Relaxed structures: Cmcm YSi(111) on P212121 BaGeO3(001)

4 cells of YSi(111) on 5 of BaGeO3(001), with [1-10] along [010]; the film is strained by +4.8% and −0.3% in the plane and −0.4% along its normal. The learned potential PET-MAD placed the film on the substrate, for up to three pairs of terminations. DFT then relaxed up to 6 Å on each side of the interface, with the rest of the substrate held and the rest of the film rigid, and the same atoms of each slab alone.

The interface (30 Ba, 30 Ge, 90 O, 40 Si and 40 Y atoms), relaxed in r2SCAN+rVV10:
230
Lattice="0 5.7 0 -22.9686 0 0 0 0 44.8" pbc="T T F"
O -21.89 5.239 6.819
O -17.296 5.239 6.819
O -12.703 5.239 6.819
O -8.109 5.239 6.819
O -3.515 5.239 6.819
Ba -19.666 1.008 7.223
Ba -15.072 1.008 7.223
Ba -10.478 1.008 7.223
Ba -5.884 1.008 7.223
Ba -1.291 1.008 7.223
O -21.894 2.298 7.75
O -17.3 2.298 7.75
O -12.706 2.298 7.75
O -8.113 2.298 7.75
O -3.519 2.298 7.75
Ge -22.184 3.985 7.934
Ge -17.59 3.985 7.934
Ge -12.997 3.985 7.934
Ge -8.403 3.985 7.934
Ge -3.809 3.985 7.934
O -19.388 4.011 8.273
O -14.794 4.011 8.273
O -10.2 4.011 8.273
O -5.606 4.011 8.273
O -1.013 4.011 8.273
O -21.687 4.425 9.634
O -17.093 4.425 9.634
O -12.5 4.425 9.634
O -7.906 4.425 9.634
O -3.312 4.425 9.634
Ge -19.91 4.561 9.902
Ge -15.316 4.561 9.902
Ge -10.722 4.561 9.902
Ge -6.128 4.561 9.902
Ge -1.535 4.561 9.902
O -19.615 0.567 9.986
O -15.021 0.567 9.986
O -10.428 0.567 9.986
O -5.834 0.567 9.986
O -1.24 0.567 9.986
Ba -21.971 1.796 10.707
Ba -17.378 1.796 10.707
Ba -12.784 1.796 10.707
Ba -8.19 1.796 10.707
Ba -3.597 1.796 10.707
O -19.564 3.496 11.206
O -14.97 3.496 11.206
O -10.376 3.496 11.206
O -5.782 3.496 11.206
O -1.189 3.496 11.206
O -21.799 0.644 13.08
O -17.205 0.644 13.08
O -12.611 0.644 13.08
O -8.018 0.644 13.08
O -3.424 0.644 13.08
Ba -19.415 4.665 13.557
Ba -14.821 4.665 13.557
Ba -10.227 4.665 13.557
Ba -5.633 4.665 13.557
Ba -1.04 4.665 13.557
O -21.773 3.449 14.211
O -17.179 3.449 14.211
O -12.585 3.449 14.211
O -7.992 3.449 14.211
O -3.398 3.449 14.211
Ge -21.481 1.754 14.36
Ge -16.887 1.754 14.36
Ge -12.293 1.754 14.36
Ge -7.7 1.754 14.36
Ge -3.106 1.754 14.36
O -19.697 1.648 14.678
O -15.103 1.648 14.678
O -10.509 1.648 14.678
O -5.915 1.648 14.678
O -1.322 1.648 14.678
O -21.993 1.202 16.002
O -17.4 1.202 16.002
O -12.806 1.202 16.002
O -8.212 1.202 16.002
O -3.618 1.202 16.002
Ge -19.184 1.097 16.32
Ge -14.59 1.097 16.32
Ge -9.997 1.097 16.32
Ge -5.403 1.097 16.32
Ge -0.809 1.097 16.32
O -19.476 5.101 16.469
O -14.882 5.101 16.469
O -10.289 5.101 16.469
O -5.695 5.101 16.469
O -1.101 5.101 16.469
Ba -21.712 3.885 17.123
Ba -17.118 3.885 17.123
Ba -12.524 3.885 17.123
Ba -7.93 3.885 17.123
Ba -3.337 3.885 17.123
O -19.502 2.206 17.599
O -14.908 2.206 17.599
O -10.315 2.206 17.599
O -5.721 2.206 17.599
O -1.127 2.206 17.599
O -3.568 5.095 19.431
O -12.606 4.921 19.544
O -17.274 4.925 19.57
O -21.852 5.009 19.566
O -8.085 4.952 19.601
Ba -1.329 0.988 19.833
Ba -5.926 0.959 19.864
Ba -14.989 0.916 19.968
Ba -10.413 0.916 19.996
Ba -19.644 0.971 20.004
O -3.349 2.363 20.546
O -17.246 2.088 20.593
O -12.636 2.13 20.644
O -8.068 2.152 20.556
O -22.146 2.289 20.696
Ge -17.535 3.773 20.824
Ge -12.907 3.821 20.837
Ge -3.786 4.015 20.754
Ge -8.37 3.814 20.866
Ge -22.268 4.003 20.909
O -19.32 3.784 21.163
O -14.687 3.892 21.169
O -5.53 3.868 21.188
O -10.111 3.789 21.302
O -0.934 4.585 21.384
O -3.322 4.765 22.32
O -5.999 0.626 22.475
O -16.974 4.218 22.488
O -7.776 4.218 22.549
O -21.614 4.361 22.538
O -12.391 4.375 22.476
O -14.991 0.516 22.731
O -10.263 0.453 22.726
O -19.527 0.377 22.763
Ge -19.834 4.382 22.787
Ge -15.206 4.5 22.789
Ge -6.03 4.626 22.761
Ge -10.636 4.478 22.907
Ge -1.675 4.493 23.054
Ba -3.856 1.739 23.209
Ba -22.063 1.541 23.354
Ba -17.356 1.517 23.487
Ba -12.697 1.614 23.477
Ba -8.188 1.738 23.525
O -1.52 2.872 23.563
O -1.487 0.232 24.005
O -19.581 3.147 23.967
O -14.594 3.568 24.11
O -5.362 3.852 24.147
O -10.309 3.342 24.186
Si -11.312 0.103 26.129
Y -2.048 1.367 26.082
Si -17.009 4.553 26.116
Si -5.615 1.212 26.156
Y -19.622 3.102 26.206
Y -14.038 4.383 26.162
Si -22.577 2.938 26.278
Y -4.795 4.131 26.412
Y -10.477 2.923 26.583
Y -8.262 5.624 26.562
Si -18.862 0.211 26.915
Y -21.879 0.031 27.034
Si -13.151 1.519 26.959
Y -16.174 1.562 26.998
Si -7.435 2.74 26.966
Si -1.619 4.208 26.971
Si -14.09 0.111 28.839
Si -2.579 2.835 28.789
Si -8.367 1.476 28.888
Si -19.795 4.406 28.873
Y -11.032 0.144 29.006
Y -5.266 1.494 28.984
Y -16.749 4.449 29.027
Y -22.471 2.951 29.108
Y -1.705 0.072 29.558
Y -18.945 1.579 29.608
Y -13.22 2.988 29.585
Y -7.464 4.346 29.612
Si -10.193 3.055 29.727
Si -4.398 4.391 29.676
Si -21.613 0.179 29.827
Si -15.903 1.644 29.814
Si -16.862 0.191 31.575
Si -11.12 1.616 31.575
Si -5.378 3.041 31.575
Si -22.604 4.466 31.575
Y -13.791 0.248 31.754
Y -8.048 1.673 31.754
Y -2.306 3.098 31.754
Y -19.533 4.523 31.754
Y -4.503 0.231 32.346
Y -21.729 1.656 32.346
Y -15.987 3.081 32.346
Y -10.245 4.506 32.346
Si -1.429 0.289 32.522
Si -18.655 1.714 32.522
Si -12.913 3.139 32.522
Si -7.171 4.564 32.522
Si -19.613 0.291 34.314
Si -13.871 1.716 34.314
Si -8.129 3.141 34.314
Si -2.386 4.566 34.314
Y -16.563 0.36 34.495
Y -10.821 1.785 34.495
Y -5.079 3.21 34.495
Y -22.305 4.635 34.495
Y -7.263 0.345 35.064
Y -1.521 1.77 35.064
Y -18.747 3.195 35.064
Y -13.005 4.62 35.064
Si -4.206 0.384 35.243
Si -21.433 1.809 35.243
Si -15.69 3.234 35.243
Si -9.948 4.659 35.243
Si -22.4 0.448 37.143
Si -16.658 1.873 37.143
Si -10.916 3.298 37.143
Si -5.174 4.723 37.143
Y -19.3 0.435 37.207
Y -13.558 1.86 37.207
Y -7.816 3.285 37.207
Y -2.074 4.71 37.207
Y -10.075 0.369 37.741
Y -4.332 1.794 37.741
Y -21.559 3.219 37.741
Y -15.817 4.644 37.741
Si -7.077 0.448 37.982
Si -1.335 1.873 37.982
Si -18.561 3.298 37.982
Si -12.819 4.723 37.982

The strained slab of Cmcm YSi(111) alone (40 Si and 40 Y atoms), relaxed in r2SCAN+rVV10:
80
Lattice="0 5.7 0 -22.9686 0 0 0 0 25.6" pbc="T T F"
Si -11.204 0.094 6.867
Si -5.462 1.52 6.867
Si -22.689 2.944 6.867
Si -16.947 4.369 6.867
Y -8.163 0.15 7.099
Y -2.421 1.575 7.099
Y -19.647 3 7.099
Y -13.905 4.426 7.099
Y -21.906 0.094 7.632
Y -16.164 1.519 7.632
Y -10.422 2.944 7.632
Y -4.68 4.369 7.632
Si -18.83 0.084 7.684
Si -13.087 1.509 7.684
Si -7.345 2.934 7.684
Si -1.603 4.359 7.684
Si -14.05 0.124 9.606
Si -8.307 1.549 9.606
Si -2.565 2.974 9.606
Si -19.792 4.399 9.606
Y -10.978 0.173 9.769
Y -5.236 1.598 9.769
Y -22.463 3.023 9.769
Y -16.721 4.448 9.769
Y -1.689 0.153 10.339
Y -18.916 1.578 10.339
Y -13.174 3.003 10.339
Y -7.431 4.428 10.339
Si -21.61 0.238 10.521
Si -15.867 1.663 10.521
Si -10.125 3.088 10.521
Si -4.383 4.513 10.521
Si -16.828 0.238 12.325
Si -11.086 1.663 12.325
Si -5.344 3.088 12.325
Si -22.571 4.513 12.325
Y -13.757 0.295 12.505
Y -8.015 1.72 12.505
Y -2.273 3.145 12.505
Y -19.499 4.57 12.505
Y -4.469 0.278 13.096
Y -21.695 1.703 13.096
Y -15.953 3.128 13.096
Y -10.211 4.553 13.096
Si -1.395 0.337 13.273
Si -18.622 1.762 13.273
Si -12.879 3.187 13.273
Si -7.137 4.612 13.273
Si -19.579 0.339 15.065
Si -13.837 1.764 15.065
Si -8.095 3.189 15.065
Si -2.353 4.614 15.065
Y -16.53 0.408 15.245
Y -10.787 1.833 15.245
Y -5.045 3.258 15.245
Y -22.272 4.683 15.245
Y -7.229 0.392 15.814
Y -1.487 1.817 15.814
Y -18.713 3.242 15.814
Y -12.971 4.667 15.814
Si -4.173 0.432 15.994
Si -21.399 1.857 15.994
Si -15.657 3.282 15.994
Si -9.915 4.707 15.994
Si -22.367 0.496 17.894
Si -16.625 1.921 17.894
Si -10.882 3.346 17.894
Si -5.14 4.771 17.894
Y -19.267 0.482 17.957
Y -13.524 1.907 17.957
Y -7.782 3.333 17.957
Y -2.04 4.758 17.957
Y -10.041 0.416 18.491
Y -4.299 1.841 18.491
Y -21.525 3.267 18.491
Y -15.783 4.691 18.491
Si -7.043 0.495 18.732
Si -1.301 1.92 18.732
Si -18.527 3.345 18.732
Si -12.785 4.77 18.732
